Relaxed structures from a DFT study of these cases:
- an O vacancy with added 2 H near the interface of amorphous HfO2 on amorphous In3GaZn2O8
- an O vacancy near the interface of amorphous HfO2 on amorphous In3GaZn2O8

They can include metastable forms and reference structures, such as a clean host or a free molecule. Learned potentials proposed many of the starting structures, and made any amorphous part.

A periodic cell (Ga10H2Hf40In30O159Zn20, charge +1, net moment 1 μB), relaxed in HSE06:
261
Lattice="11 0 0 0 11 0 0 0 26.6804" pbc="T T T"
O 5.146 3.383 0.057
O 4.293 5.878 0.343
In 1.732 9.188 0.303
H 2.105 1.44 0.432
H 4.388 0.335 0.565
Ga 0.781 4.174 0.73
O 3.621 8.468 0.682
O 10.375 5.486 0.887
In 9.594 1.888 0.98
Zn 4.728 1.847 1.114
O 0.32 7.806 1.132
O 6.695 9.925 1.251
O 7.048 5.425 1.393
Zn 6.87 7.476 1.57
In 9.81 9.383 1.829
O 1.909 5.169 1.927
O 0.798 10.249 1.881
O 0.439 2.842 2.027
Zn 5.728 4.13 1.992
Zn 7.168 0.551 2.129
In 3.654 6.595 2.13
In 1.725 1.139 2.204
In 4.814 9.62 2.156
O 8.694 7.62 2.263
O 9.158 0.304 2.413
O 6.263 2.273 2.445
In 8.826 5.269 2.409
Ga 0.705 6.504 2.441
O 3.47 2.266 2.612
O 8.989 3.189 2.784
O 5.323 7.69 2.839
O 3.111 10.527 3.02
O 2.097 7.471 3.203
O 4.636 5.076 3.337
Zn 3.006 3.967 3.35
O 10.505 5.871 3.659
O 5.756 10.814 3.666
In 1.573 9.34 3.795
Zn 4.248 1.003 3.921
Zn 7.524 2.468 3.936
In 10.926 3.54 4.021
O 10.381 9.197 3.97
O 0.652 1.316 4.242
O 7.882 5.653 4.297
In 9.89 0.204 4.496
In 9.117 7.492 4.52
In 5.737 6.545 4.674
O 1.811 4.054 4.815
O 7.981 0.734 4.945
O 7.171 8.106 4.984
In 6.598 9.973 5.38
O 3.427 1.357 5.58
O 7.019 3.114 5.702
O 9.769 3.679 5.69
O 3.783 6.898 5.692
O 1.858 9.291 5.835
Ga 8.062 4.666 5.879
In 1.491 1.164 6.256
In 2.575 5.272 6.296
O 6.262 5.494 6.376
O 4.72 9.713 6.411
O 10.641 0.068 6.502
O 9.844 7.891 6.467
Ga 3.357 8.449 6.586
In 7.62 1.46 6.942
Zn 5.471 3.591 6.901
Zn 0.225 9.164 6.916
Ga 4.215 0.409 6.957
O 7.472 10.396 7.23
O 5.555 1.562 7.413
O 3.798 4.234 7.544
O 8.758 5.289 7.504
O 0.987 5.511 7.54
In 10.546 3.971 7.691
O 0.827 2.256 7.937
Ga 9.139 7.038 7.893
O 2.699 0.304 7.963
O 9.063 2.307 8.1
Zn 6.386 6.045 8.176
O 2.871 8.069 8.333
In 10.29 0.57 8.556
O 7.541 7.559 8.744
O 6.324 4.074 8.84
O 0.449 9.737 8.832
Zn 1.456 6.715 9.012
In 7.032 9.653 9.086
Zn 2.145 1.916 9.347
O 10.383 7.016 9.271
Zn 5.43 1.312 9.412
In 2.583 9.781 9.526
In 4.312 4.457 9.567
O 5.028 10.377 9.599
O 7.285 1.258 9.761
In 8.009 3.35 9.771
O 10.03 4.227 9.813
O 5.282 6.414 9.827
O 9.033 10.035 9.752
O 3.993 2.443 9.898
Ga 10.483 8.779 10.233
O 2.666 5.642 10.288
O 10.428 1.184 10.515
O 1.308 8.025 10.711
O 2.323 0.43 10.759
Ga 9.802 5.888 10.781
In 7.01 7.043 10.975
In 3.783 7.203 11.067
In 8.521 0.564 11.247
O 1.665 2.942 11.213
O 8.011 5.256 11.203
O 6.675 9.07 11.193
O 9.168 7.64 11.317
Ga 5.172 10.114 11.541
In 10.622 3.021 11.564
O 3.57 9.137 11.573
Zn 0.736 0.349 11.797
O 8.535 2.684 11.788
In 3.588 1.903 11.909
O 4.055 4.042 12.143
In 2.047 4.76 12.137
O 10.798 9.665 12.104
O 5.452 0.873 12.239
O 10.884 5.213 12.185
O 5.38 6.747 12.531
In 1.296 8.277 12.786
Zn 8.07 4.183 12.926
In 9.116 8.751 13.065
O 8.166 10.722 13.08
O 10.853 1.505 13.154
O 2.549 6.562 13.237
Ga 4.994 5.098 13.271
O 2.692 0.978 13.572
O 5.24 9.852 13.668
O 6.417 4.114 13.826
O 10.674 7.444 13.872
O 1.238 3.87 13.986
Zn 5.859 8.031 13.965
O 7.719 7.732 14.098
Hf 6.362 0.436 14.216
Zn 3.419 10.294 14.325
O 9.282 4.431 14.446
Hf 10.992 5.53 14.393
Zn 9.729 0.608 14.506
Hf 1.279 1.928 14.626
O 2.19 8.775 14.659
O 4.347 5.32 15.019
O 5.213 1.942 15.103
Hf 3.12 6.991 15.334
O 0.456 0.041 15.414
O 8.076 0.494 15.402
O 10.329 2.461 15.58
Zn 8.321 6.806 15.601
O 4.873 7.997 15.659
Hf 5.811 3.901 15.781
O 1.487 5.904 15.847
O 2.426 2.35 16.231
O 5.852 10.768 16.16
O 9.985 5.971 16.253
O 3.102 10.721 16.258
O 7.44 2.811 16.443
O 7.082 5.391 16.39
Hf 9.141 3.959 16.533
Hf 1.36 9.749 16.667
Hf 4.336 1.197 16.848
O 7.634 7.948 17.086
Hf 5.804 8.957 17.188
Hf 7.803 0.93 17.32
O 4.615 3.405 17.331
O 2.475 7.862 17.261
O 10.784 8.311 17.378
O 0.132 4.102 17.555
Hf 0.649 6.443 17.657
O 9.481 10.697 17.699
Hf 2.035 3.329 17.897
O 9.313 2.125 18.149
O 5.946 1.273 18.299
O 8.633 4.699 18.303
Hf 7.061 6.062 18.361
O 5.299 7.39 18.395
Hf 9.042 8.821 18.38
O 4.5 9.922 18.492
O 7.232 10.039 18.512
O 1.31 10.679 18.457
O 3.371 1.882 18.67
O 2.187 5.202 18.691
O 0.918 2.151 19.112
Hf 10.527 0.572 19.226
O 5.975 4.805 19.305
Hf 3.601 8.167 19.34
Hf 5.248 2.982 19.421
Hf 10.104 3.68 19.442
O 10.699 5.872 19.494
O 8.349 7.184 19.511
O 1.497 7.723 19.717
O 10.035 9.486 20.026
Hf 5.949 10.726 20.039
Hf 2.533 0.672 20.098
O 6.837 2.392 20.478
Hf 1.556 5.791 20.621
O 3.639 6.613 20.647
O 4.535 1.04 20.716
O 9.85 1.935 20.673
O 2.749 9.694 20.709
O 8.765 4.449 20.768
O 5.134 9.047 20.836
O 0.675 0.181 20.988
O 0.518 4.007 21.014
O 4.306 3.664 21.118
Hf 9.334 6.31 21.144
Hf 0.747 9.075 21.206
O 7.373 10.638 21.4
O 2.315 1.922 21.72
O 0.145 6.971 21.872
Hf 7.515 3.407 21.986
Hf 0.329 2.152 22.088
O 8.128 7.623 22.086
Hf 4.431 5.465 22.18
O 6.449 5.123 22.342
O 2.306 5.592 22.499
Hf 4.013 9.026 22.534
Hf 4.161 2.177 22.641
Hf 8.334 9.544 22.659
O 2.061 8.504 22.799
O 10.346 9.432 22.837
O 4.155 0.011 23.049
O 8.863 5.363 23.073
O 5.031 7.279 23.094
O 6.204 2.256 23.26
O 8.909 2.562 23.277
O 4.095 4.037 23.622
O 0.498 0.793 23.691
Hf 7.222 6.591 23.702
O 0.435 3.284 23.799
Hf 1.401 6.825 23.792
O 7.282 8.671 24.166
O 8.654 10.856 24.327
Hf 9.726 4.167 24.505
O 3.216 1.863 24.591
Hf 7.546 1.647 24.72
O 4.074 9.076 24.663
Hf 10.729 10.282 24.747
O 10.979 5.839 24.863
O 5.754 5.736 24.974
O 2.924 6.354 24.96
Hf 3.976 0.036 25.05
O 6.027 0.192 25.193
O 0.522 8.341 25.215
Hf 1.168 1.932 25.318
O 7.996 3.495 25.432
O 8.423 6.295 25.436
O 1.98 10.639 25.509
Hf 3.853 4.414 25.593
Hf 4.629 7.389 25.64
Hf 7.347 9.798 25.984
O 10.752 0.658 26.231
O 10.57 3.185 26.221
O 2.078 3.735 26.157
Zn 6.957 4.877 26.247
Hf 10.1 7.066 26.22
O 6.334 8.046 26.441
O 9.299 9.103 26.381
O 7.943 1.007 26.66
